Relaxed structures: Zn0.9375Mg0.0625Se/Zn0.75Cd0.25S on GaAs(001)

Each layer is strained to the substrate's lattice, and an alloy is one quasirandom cell.

A superlattice of the two layers (Cd5MgS24Se24Zn42), relaxed in r2SCAN:
96
Lattice="7.9917 0 0 0 7.9917 0 0 0 32.8832" pbc="T T T"
Zn 4.001 0.003 0.665
Zn 7.975 0.002 0.709
Zn 4 3.989 0.653
Zn 7.975 3.986 0.662
Se 1.995 4 2.065
Se 5.986 3.992 2.092
Se 2.004 7.985 2.086
Se 5.978 7.99 2.113
Zn 1.999 2.003 3.475
Zn 5.987 2.001 3.515
Zn 1.998 5.987 3.506
Zn 5.986 5.985 3.52
Se 0.015 1.998 4.904
Se 3.975 2 4.909
Se 0.003 5.992 4.931
Se 3.987 5.991 4.937
Zn 0.019 0.016 6.337
Zn 3.978 0.016 6.34
Zn 0.018 3.979 6.337
Zn 3.978 3.979 6.341
Se 5.994 0.055 7.726
Se 5.994 3.945 7.722
Se 1.999 3.996 7.783
Se 1.998 7.99 7.789
Zn 2.004 2.001 9.211
Zn 5.993 2.004 9.201
Zn 2.003 5.989 9.219
Mg 5.992 5.993 9.207
Se 0.002 2.01 10.626
Se 3.999 2.003 10.638
Se 0.054 5.982 10.684
Se 3.946 5.989 10.697
Zn 0.02 0.016 12.046
Zn 3.98 0.016 12.078
Zn 0.021 3.979 12.093
Zn 3.981 3.98 12.096
Se 1.983 0.012 13.489
Se 6.013 0.004 13.454
Se 2.001 3.985 13.535
Se 5.999 3.992 13.5
Zn 1.982 1.977 14.935
Zn 6.016 1.976 14.902
Zn 1.982 6.015 14.918
Zn 6.015 6.015 14.894
Se 4.01 1.895 16.291
Se 4.007 6.097 16.288
Se 7.986 1.998 16.357
Se 7.989 5.994 16.354
Zn 0.005 0.002 17.778
Zn 4.015 0.002 17.833
Zn 0.002 3.995 17.78
Cd 4.016 3.995 17.834
S 1.981 0.011 19.076
S 6.034 0.004 19.1
S 1.868 3.986 19.17
S 6.145 3.993 19.198
Zn 1.933 1.977 20.404
Zn 6.071 1.976 20.418
Zn 1.953 6.015 20.358
Zn 6.077 6.018 20.404
S 3.995 5.995 21.508
S 3.997 1.998 21.551
S 0.042 6.007 21.743
S 0.013 1.988 21.794
Zn 0.026 7.968 23.047
Zn 0.028 4.023 23.061
Cd 3.962 4.016 23.068
Cd 3.96 7.973 23.068
S 6.11 4.118 24.414
S 6.118 7.883 24.384
S 1.863 0 24.491
S 1.879 3.994 24.524
Zn 1.916 1.976 25.785
Cd 6.055 1.991 25.779
Zn 1.928 6.013 25.78
Zn 6.069 6.02 25.777
S 3.997 6.106 26.951
S 3.874 1.885 27.056
S 0.002 5.993 27.155
S 0.107 2 27.258
Cd 3.973 4.027 28.399
Zn 3.968 7.963 28.397
Zn 0.025 4.022 28.473
Zn 0.022 7.966 28.466
S 2.011 7.965 29.741
S 5.975 7.984 29.686
S 1.903 4.013 29.847
S 6.087 3.998 29.791
Zn 1.978 1.968 31.024
Zn 6.004 1.969 30.998
Zn 6.004 6.018 31.013
Zn 1.978 6.018 31.069
S 4 1.991 32.262
S 7.979 1.97 32.299
S 4.007 5.997 32.279
S 7.972 6.014 32.317
